Relaxed surfaces of Cu2NiCl6 (C2/m)

Miller indices refer to the conventional cell with roughly a = 6.4 Å, b = 3.4 Å, c = 18.3 Å, beta = 93.9°. A slab's termination, or an adsorbate's site, needn't be the most stable one. Unless it was free, the lattice is the bulk crystal's, which may come from another functional.

A (001) slab (12 Cl, 4 Cu and 2 Ni atoms), relaxed in r2SCAN+U:
18
Lattice="3.3646 0 0 -1.6823 3.2078 0 0 0 46.9334" pbc="T T F"
Cl 1.682 1.88 7.07
Cu 0 2.62 8.446
Cl 0 0.156 9.821
Cl 0 2.138 13.137
Ni 0 0 14.452
Cl 1.682 1.07 15.768
Cl 1.682 3.052 19.084
Cu 1.682 0.588 20.458
Cl 0 1.328 21.835
Cl 1.682 0.086 25.099
Cu 0 0.826 26.475
Cl 1.682 1.57 27.85
Cl 0 0.344 31.166
Ni 1.682 1.414 32.481
Cl 0 2.484 33.796
Cl 1.682 1.258 37.112
Cu 0 2.002 38.487
Cl 1.682 2.742 39.863

A (10-2) slab (48 Cl, 16 Cu and 8 Ni atoms), relaxed in r2SCAN+U:
72
Lattice="3.3646 0 0 0 42.2778 0 0 0 22.7986" pbc="T T F"
Cl 0 14.379 6.946
Cl 0 35.518 6.946
Cl 0 7.402 6.987
Cl 0 10.488 6.953
Cl 0 28.541 6.987
Cl 0 31.627 6.953
Cu 1.682 8.965 7.072
Cu 1.682 15.935 7.12
Cl 0 17.464 7.081
Cu 1.682 30.104 7.072
Cu 1.682 37.074 7.12
Cl 0 38.603 7.081
Cl 0 3.316 7.289
Cl 0 24.455 7.289
Cl 0 0.112 7.715
Cl 0 21.251 7.715
Ni 1.682 1.828 7.755
Ni 1.682 22.967 7.755
Cl 1.682 5.625 9.934
Cu 0 7.177 9.928
Cl 1.682 12.49 9.868
Cu 0 14.04 9.917
Cl 1.682 26.764 9.934
Cu 0 28.316 9.928
Cl 1.682 33.629 9.868
Cu 0 35.179 9.917
Cl 1.682 8.737 9.952
Cl 1.682 15.602 9.957
Cl 1.682 29.876 9.952
Cl 1.682 36.74 9.957
Cl 1.682 1.745 10.117
Cl 1.682 22.884 10.117
Ni 0 0.044 10.16
Cl 1.682 19.495 10.212
Ni 0 21.183 10.16
Cl 1.682 40.634 10.212
Ni 1.682 19.42 12.639
Cl 0 21.108 12.586
Ni 1.682 40.559 12.639
Cl 0 42.247 12.586
Cl 0 17.719 12.681
Cl 0 38.858 12.681
Cl 0 3.862 12.841
Cl 0 10.727 12.846
Cl 0 25.001 12.841
Cl 0 31.866 12.846
Cu 1.682 5.424 12.881
Cl 0 6.974 12.931
Cu 1.682 12.287 12.87
Cl 0 13.839 12.865
Cu 1.682 26.563 12.881
Cl 0 28.113 12.931
Cu 1.682 33.426 12.87
Cl 0 34.978 12.865
Ni 0 17.636 15.043
Ni 0 38.775 15.043
Cl 1.682 19.352 15.084
Cl 1.682 40.491 15.084
Cl 1.682 16.148 15.51
Cl 1.682 37.287 15.51
Cl 1.682 2 15.718
Cu 0 3.529 15.678
Cu 0 10.499 15.727
Cl 1.682 23.139 15.718
Cu 0 24.668 15.678
Cu 0 31.637 15.727
Cl 1.682 8.976 15.845
Cl 1.682 12.062 15.811
Cl 1.682 30.114 15.845
Cl 1.682 33.201 15.811
Cl 1.682 5.085 15.853
Cl 1.682 26.224 15.853

A (10-1) slab (48 Cl, 16 Cu and 8 Ni atoms), relaxed in r2SCAN+U:
72
Lattice="3.3646 0 0 0 37.2231 0 0 0 26.0645" pbc="T T F"
Cl 0 14.44 6.776
Cl 0 33.052 6.776
Cu 1.682 12.977 7.223
Cu 1.682 31.588 7.223
Cl 0 11.43 7.466
Cl 0 30.042 7.466
Cl 1.682 1.359 7.784
Cl 1.682 19.97 7.784
Cl 0 7.568 8.535
Cl 0 26.179 8.535
Ni 0 0.102 8.708
Ni 0 18.713 8.708
Cu 1.682 6.139 9.076
Cu 1.682 24.751 9.076
Cl 1.682 17.085 9.246
Cl 1.682 35.697 9.246
Cl 0 4.621 9.453
Cl 0 23.233 9.453
Cl 1.682 13.39 10.053
Cl 1.682 32.002 10.053
Cu 0 11.87 10.417
Cu 0 30.482 10.417
Cl 1.682 10.361 10.779
Cl 1.682 28.973 10.779
Cl 0 0.816 10.964
Cl 0 19.428 10.964
Ni 1.682 17.838 11.568
Ni 1.682 36.45 11.568
Cl 1.682 6.757 11.923
Cl 1.682 25.369 11.923
Cl 0 16.262 12.182
Cl 0 34.874 12.182
Cu 0 5.252 12.323
Cu 0 23.864 12.323
Cl 1.682 3.759 12.758
Cl 1.682 22.371 12.758
Cl 0 12.462 13.306
Cl 0 31.074 13.306
Cu 1.682 10.97 13.742
Cu 1.682 29.581 13.742
Cl 1.682 18.571 13.882
Cl 1.682 37.183 13.882
Cl 0 9.464 14.142
Cl 0 28.076 14.142
Ni 0 16.995 14.497
Ni 0 35.607 14.497
Cl 1.682 15.406 15.1
Cl 1.682 34.017 15.1
Cl 0 5.86 15.286
Cl 0 24.472 15.286
Cu 1.682 4.352 15.647
Cu 1.682 22.963 15.647
Cl 0 2.832 16.012
Cl 0 21.443 16.012
Cl 1.682 11.601 16.611
Cl 1.682 30.212 16.611
Cl 0 17.748 16.819
Cl 0 36.36 16.819
Cu 0 10.082 16.989
Cu 0 28.694 16.989
Ni 1.682 16.12 17.356
Ni 1.682 34.731 17.356
Cl 1.682 8.654 17.529
Cl 1.682 27.266 17.529
Cl 0 14.863 18.28
Cl 0 33.475 18.28
Cl 1.682 4.792 18.598
Cl 1.682 23.403 18.598
Cu 0 3.245 18.842
Cu 0 21.857 18.842
Cl 1.682 1.781 19.289
Cl 1.682 20.393 19.289

A (20-3) slab (48 Cl, 16 Cu and 8 Ni atoms), relaxed in r2SCAN+U:
72
Lattice="3.3646 0 0 0 39.3106 0 0 0 25.4066" pbc="T T F"
Cl 0 7.371 6.64
Cl 1.682 27.026 6.64
Cu 1.682 5.88 6.976
Cu 0 25.536 6.976
Cl 0 4.321 7.114
Cl 1.682 23.976 7.114
Cl 0 0.308 8.03
Cl 1.682 19.963 8.03
Ni 0 18.559 8.708
Ni 1.682 38.215 8.708
Cl 1.682 12.954 8.817
Cl 0 32.61 8.817
Cl 1.682 16.856 8.92
Cl 0 36.512 8.92
Cu 0 11.451 9.099
Cu 1.682 31.106 9.099
Cl 1.682 9.889 9.187
Cl 0 29.544 9.187
Cl 1.682 6.078 9.849
Cl 0 25.733 9.849
Cu 0 4.531 10.058
Cu 1.682 24.186 10.058
Cl 1.682 2.996 10.292
Cl 0 22.651 10.292
Cl 0 18.826 11.056
Cl 1.682 38.482 11.056
Ni 1.682 17.15 11.348
Ni 0 36.805 11.348
Cl 0 15.488 11.648
Cl 1.682 35.143 11.648
Cl 0 11.582 11.969
Cl 1.682 31.237 11.969
Cu 1.682 10.034 12.168
Cu 0 29.689 12.168
Cl 0 8.492 12.358
Cl 1.682 28.148 12.358
Cl 0 4.774 13.049
Cl 1.682 24.429 13.049
Cu 1.682 3.233 13.239
Cu 0 22.888 13.239
Cl 0 1.684 13.438
Cl 1.682 21.34 13.438
Cl 1.682 17.434 13.759
Cl 0 37.089 13.759
Ni 0 15.772 14.059
Ni 1.682 35.427 14.059
Cl 1.682 14.095 14.35
Cl 0 33.75 14.35
Cl 1.682 10.27 15.115
Cl 0 29.925 15.115
Cu 0 8.735 15.349
Cu 1.682 28.391 15.349
Cl 1.682 7.188 15.557
Cl 0 26.844 15.557
Cl 1.682 3.377 16.22
Cl 0 23.033 16.22
Cu 0 1.816 16.308
Cu 1.682 21.471 16.308
Cl 0 16.065 16.486
Cl 1.682 35.721 16.486
Cl 1.682 0.312 16.59
Cl 0 19.967 16.59
Ni 1.682 14.362 16.699
Ni 0 34.017 16.699
Cl 0 12.958 17.377
Cl 1.682 32.613 17.377
Cl 0 8.946 18.292
Cl 1.682 28.601 18.292
Cu 1.682 7.386 18.43
Cu 0 27.041 18.43
Cl 0 5.895 18.767
Cl 1.682 25.551 18.767
